Relaxed structures: Cs2PbSb2

In Cs2PbSb2, every Cs atom was replaced by Na, K or Rb. Each began in the structure of Cs2PbSb2, and the atoms and the lattice relaxed within its symmetry.

Cs2PbSb2 (Ibam), relaxed in r2SCAN (our DFT code):
{"group": "Ibam", "cell": {"a": 8.196, "b": 15.758, "c": 7.689}, "sites": [["Cs", "8j", 0.173, 0.3592, 0.5], ["Pb", "4a", 0, 0, 0.25], ["Sb", "8j", 0.18, 0.1055, 0.5]]}

Cs2PbSb2 (Ibam), relaxed in HISS (our DFT code):
{"group": "Ibam", "cell": {"a": 8.161, "b": 15.64, "c": 7.673}, "sites": [["Cs", "8j", 0.1725, 0.3588, 0.5], ["Pb", "4a", 0, 0, 0.25], ["Sb", "8j", 0.1783, 0.1036, 0.5]]}

Cs2PbSb2 (Ibam), relaxed in vdW-DF-C09 (SIESTA):
{"group": "Ibam", "cell": {"a": 8.042, "b": 15.338, "c": 7.569}, "sites": [["Cs", "8j", 0.1678, 0.3632, 0.5], ["Pb", "4a", 0, 0, 0.25], ["Sb", "8j", 0.1809, 0.1136, 0.5]]}

Na2PbSb2 (Ibam), unstable to distortion according to a learned potential, relaxed in PBEsol (our DFT code):
{"group": "Ibam", "cell": {"a": 7.853, "b": 11.868, "c": 6.961}, "sites": [["Na", "8j", 0.1299, 0.3854, 0.5], ["Pb", "4a", 0, 0, 0.25], ["Sb", "8j", 0.2249, 0.1376, 0.5]]}

Na2PbSb2 (Ibam), unstable to distortion according to a learned potential, relaxed in HSE06 (our DFT code):
{"group": "Ibam", "cell": {"a": 7.863, "b": 11.902, "c": 7.551}, "sites": [["Na", "8j", 0.1244, 0.3755, 0.5], ["Pb", "4a", 0, 0, 0.25], ["Sb", "8j", 0.2138, 0.1233, 0.5]]}

Na2PbSb2 (Ibam), unstable to distortion according to a learned potential, relaxed in HISS (our DFT code):
{"group": "Ibam", "cell": {"a": 7.826, "b": 11.938, "c": 7.554}, "sites": [["Na", "8j", 0.1245, 0.3738, 0.5], ["Pb", "4a", 0, 0, 0.25], ["Sb", "8j", 0.2115, 0.1214, 0.5]]}

K2PbSb2 (Ibam), relaxed in PBEsol (our DFT code):
{"group": "Ibam", "cell": {"a": 7.482, "b": 14.325, "c": 7.588}, "sites": [["K", "8j", 0.1707, 0.3635, 0.5], ["Pb", "4a", 0, 0, 0.25], ["Sb", "8j", 0.1932, 0.1175, 0.5]]}

K2PbSb2 (Ibam), relaxed in HSE06 (our DFT code):
{"group": "Ibam", "cell": {"a": 7.62, "b": 14.417, "c": 7.703}, "sites": [["K", "8j", 0.1684, 0.3624, 0.5], ["Pb", "4a", 0, 0, 0.25], ["Sb", "8j", 0.1912, 0.1134, 0.5]]}

K2PbSb2 (Ibam), relaxed in HISS (our DFT code):
{"group": "Ibam", "cell": {"a": 7.615, "b": 14.388, "c": 7.671}, "sites": [["K", "8j", 0.1676, 0.3616, 0.5], ["Pb", "4a", 0, 0, 0.25], ["Sb", "8j", 0.1902, 0.1122, 0.5]]}

Rb2PbSb2 (Ibam), relaxed in r2SCAN (our DFT code):
{"group": "Ibam", "cell": {"a": 7.852, "b": 15.066, "c": 7.671}, "sites": [["Pb", "4a", 0, 0, 0.25], ["Rb", "8j", 0.1726, 0.3607, 0.5], ["Sb", "8j", 0.1868, 0.1108, 0.5]]}

Rb2PbSb2 (Ibam), relaxed in HISS (our DFT code):
{"group": "Ibam", "cell": {"a": 7.854, "b": 14.962, "c": 7.679}, "sites": [["Pb", "4a", 0, 0, 0.25], ["Rb", "8j", 0.1695, 0.36, 0.5], ["Sb", "8j", 0.184, 0.1083, 0.5]]}

Rb2PbSb2 (Ibam), relaxed in vdW-DF-C09 (SIESTA):
{"group": "Ibam", "cell": {"a": 7.744, "b": 14.798, "c": 7.561}, "sites": [["Pb", "4a", 0, 0, 0.25], ["Rb", "8j", 0.1681, 0.3647, 0.5], ["Sb", "8j", 0.1876, 0.118, 0.5]]}

Rb2PbSb2 (Ibam), held on the lattice of Cs2PbSb2, relaxed in r2SCAN (our DFT code):
{"group": "Ibam", "cell": {"a": 8.194, "b": 15.758, "c": 7.691}, "sites": [["Pb", "4a", 0, 0, 0.25], ["Rb", "8j", 0.1784, 0.3614, 0.5], ["Sb", "8j", 0.1805, 0.107, 0.5]]}

Rb2PbSb2 (Ibam), held on the lattice of Cs2PbSb2, relaxed in PBEsol (our DFT code):
{"group": "Ibam", "cell": {"a": 8.046, "b": 15.473, "c": 7.585}, "sites": [["Pb", "4a", 0, 0, 0.25], ["Rb", "8j", 0.1753, 0.3617, 0.5], ["Sb", "8j", 0.1812, 0.1101, 0.5]]}

Rb2PbSb2 (Ibam), held on the lattice of Cs2PbSb2, relaxed in HSE06 (our DFT code):
{"group": "Ibam", "cell": {"a": 8.201, "b": 15.707, "c": 7.711}, "sites": [["Pb", "4a", 0, 0, 0.25], ["Rb", "8j", 0.1767, 0.3615, 0.5], ["Sb", "8j", 0.1789, 0.1056, 0.5]]}

Rb2PbSb2 (Ibam), held on the lattice of Cs2PbSb2, relaxed in HISS (our DFT code):
{"group": "Ibam", "cell": {"a": 8.161, "b": 15.639, "c": 7.674}, "sites": [["Pb", "4a", 0, 0, 0.25], ["Rb", "8j", 0.1756, 0.3607, 0.5], ["Sb", "8j", 0.1788, 0.1047, 0.5]]}
